Relaxed point defects in Ca6Si2O (P21/c)

Each is one defect in a periodic cell, named by the atoms that it adds and removes. Nearby atoms may have rearranged, and its site needn't be the most stable one. Unless it was free, the lattice is the bulk crystal's, which may come from another functional.

One interstitial Li atom (Ca36LiO6Si12, charge +1), relaxed in r2SCAN:
55
Lattice="6.7694 6.8818 -0.0024 6.7825 0 9.6078 6.7563 -6.8818 -9.6127" pbc="T T T"
Ca 13.373 0.507 -7.316
Ca 10.206 -3.818 -7.16
Si 6.82 -3.493 -7.238
Li 12.147 -1.945 -7.217
Si 10.292 -0.244 -7.228
Ca 8.797 1.484 -5.177
Ca 8.262 -2.016 -5.116
Ca 8.77 -5.43 -4.862
O 10.127 -3.479 -4.781
O 10.155 3.43 -4.823
Ca 12.1 -4.812 -4.504
Ca 12.045 2.02 -4.465
Ca 11.503 -1.466 -4.428
Ca 9.7 3.35 -2.468
Ca 9.738 -3.478 -2.42
Si 6.745 -3.196 -2.448
Si 13.532 -3.186 -2.449
Ca 7.215 -0.066 -2.387
Si 10.213 0.262 -2.381
Si 16.94 0.261 -2.39
Ca 13.941 -0.127 -2.331
Ca 12.173 -4.905 -0.406
Ca 4.861 -1.382 -0.422
Ca 18.415 -1.361 -0.422
Ca 11.653 -1.415 -0.3
Ca 5.452 2.007 -0.342
Ca 12.195 1.971 -0.338
O 6.775 -0.002 -0.036
O 13.578 0.004 0.001
Ca 1.974 1.389 0.021
Ca 8.151 -1.959 0.3
Ca 15.01 -1.913 0.287
Ca 8.726 1.373 0.324
Ca 15.49 1.412 0.328
Ca 8.136 4.938 0.312
Ca 6.334 0.029 2.32
Ca 13.111 0.041 2.341
Ca 10.605 -3.354 2.423
Si 10.125 -0.289 2.365
Si 3.274 -0.148 2.378
Si 6.857 3.051 2.378
Si 13.606 3.178 2.382
Ca 10.628 3.566 2.406
Ca 8.257 -2.039 4.432
Ca 8.832 1.471 4.431
Ca 8.209 4.839 4.402
O 10.174 3.471 4.736
Ca 11.559 -1.497 5.093
Ca 12.113 2.047 5.088
Ca 11.518 5.434 5.094
Si 10.241 0.291 7.138
Ca 9.779 3.411 7.077
Ca 7.228 -0.104 7.164
Si 13.5 3.732 7.153
O 6.834 0.055 9.532

One interstitial Li atom (Ca36LiO6Si12, charge -1, atomic moments summing to 0.6 μB), relaxed in r2SCAN:
55
Lattice="6.7694 6.8818 -0.0024 6.7825 0 9.6078 6.7563 -6.8818 -9.6127" pbc="T T T"
Ca 13.275 0.5 -7.333
Ca 10.174 -3.631 -7.184
Si 6.784 -3.464 -7.242
Si 10.24 -0.362 -7.221
Li 12.386 -2.098 -7.141
Ca 8.831 1.451 -5.174
Ca 8.196 -2.046 -5.061
Ca 8.827 -5.49 -4.952
O 10.061 -3.486 -4.762
O 10.143 3.429 -4.814
Ca 12.158 -4.716 -4.648
Ca 11.457 -1.431 -4.467
Ca 12.083 2.071 -4.442
Si 13.531 -3.146 -2.476
Ca 9.704 -3.545 -2.449
Si 6.689 -3.108 -2.411
Ca 13.948 -0.097 -2.376
Ca 7.169 -0.01 -2.366
Si 10.189 0.295 -2.382
Si 16.95 0.272 -2.371
Ca 9.69 3.371 -2.443
Ca 12.201 -4.844 -0.451
Ca 4.827 -1.337 -0.401
Ca 11.625 -1.388 -0.338
Ca 18.408 -1.311 -0.335
Ca 12.216 1.995 -0.321
Ca 5.509 2.066 -0.198
O 13.586 -6.73 -0.12
O 6.782 -0.026 -0.03
O 13.56 0.013 -0.025
Ca 2.021 1.364 0.049
Ca 14.956 -1.94 0.216
Ca 8.125 -1.991 0.251
Ca 8.752 1.344 0.341
Ca 15.515 1.354 0.355
Ca 8.043 4.931 0.4
Ca 6.4 -0.034 2.334
Ca 13.135 -0.009 2.331
Ca 10.588 -3.329 2.417
Si 10.15 -0.338 2.366
Si 3.344 -0.13 2.356
Si 7.069 2.826 2.379
Si 13.617 3.149 2.377
Ca 10.571 3.579 2.404
Ca 8.858 1.444 4.429
Ca 8.129 4.801 4.364
Ca 8.231 -2.078 4.462
O 10.195 3.476 4.744
Ca 11.527 -1.48 5.092
Ca 12.127 2.081 5.066
Ca 11.488 5.453 5.102
Si 10.233 0.294 7.123
Ca 9.805 3.398 7.089
Ca 7.199 -0.077 7.158
Si 13.476 3.731 7.168

One interstitial Li atom (Ca36LiO6Si12, atomic moments summing to 0.3 μB), relaxed in r2SCAN:
55
Lattice="6.7694 6.8818 -0.0024 6.7825 0 9.6078 6.7563 -6.8818 -9.6127" pbc="T T T"
Ca 13.311 0.472 -7.3
Ca 10.148 -3.625 -7.191
Si 6.798 -3.499 -7.234
Si 10.279 -0.326 -7.232
Li 12.318 -2.064 -7.136
Ca 8.825 1.461 -5.169
Ca 8.198 -2.041 -5.052
Ca 8.829 -5.474 -4.947
O 10.074 -3.473 -4.775
Ca 12.148 -4.729 -4.618
Ca 12.064 2.054 -4.455
Ca 11.438 -1.429 -4.424
Si 13.527 -3.157 -2.467
Ca 9.705 3.367 -2.458
Ca 9.719 -3.55 -2.441
Si 6.71 -3.15 -2.434
Ca 13.934 -0.09 -2.365
Ca 7.168 -0.014 -2.365
Si 10.192 0.298 -2.373
Si 16.934 0.264 -2.396
Ca 12.207 -4.866 -0.424
Ca 4.844 -1.356 -0.393
Ca 18.384 -1.315 -0.382
Ca 11.625 -1.392 -0.333
Ca 12.212 1.997 -0.317
Ca 5.496 2.077 -0.223
O 6.782 -0.014 -0.028
O 13.562 0.011 -0.022
Ca 2.006 1.351 0.057
Ca 14.942 -1.945 0.206
Ca 8.12 -1.988 0.264
Ca 8.754 1.345 0.314
Ca 15.51 1.368 0.342
Ca 8.091 4.9 0.29
Ca 6.396 0.023 2.333
Ca 13.123 -0.004 2.333
Ca 10.59 -3.337 2.412
Si 10.136 -0.324 2.358
Si 3.322 -0.138 2.355
Si 7.064 2.951 2.362
Si 13.619 3.145 2.386
Ca 10.578 3.58 2.404
Ca 8.243 -2.064 4.449
Ca 8.875 1.446 4.446
Ca 8.151 4.801 4.441
O 10.199 3.474 4.75
O 16.933 3.432 4.784
Ca 11.529 -1.477 5.09
Ca 12.124 2.067 5.064
Ca 11.498 5.448 5.088
Si 10.23 0.28 7.143
Ca 9.811 3.385 7.096
Ca 7.195 -0.08 7.165
Si 13.486 3.73 7.153
O 6.819 0.091 9.53
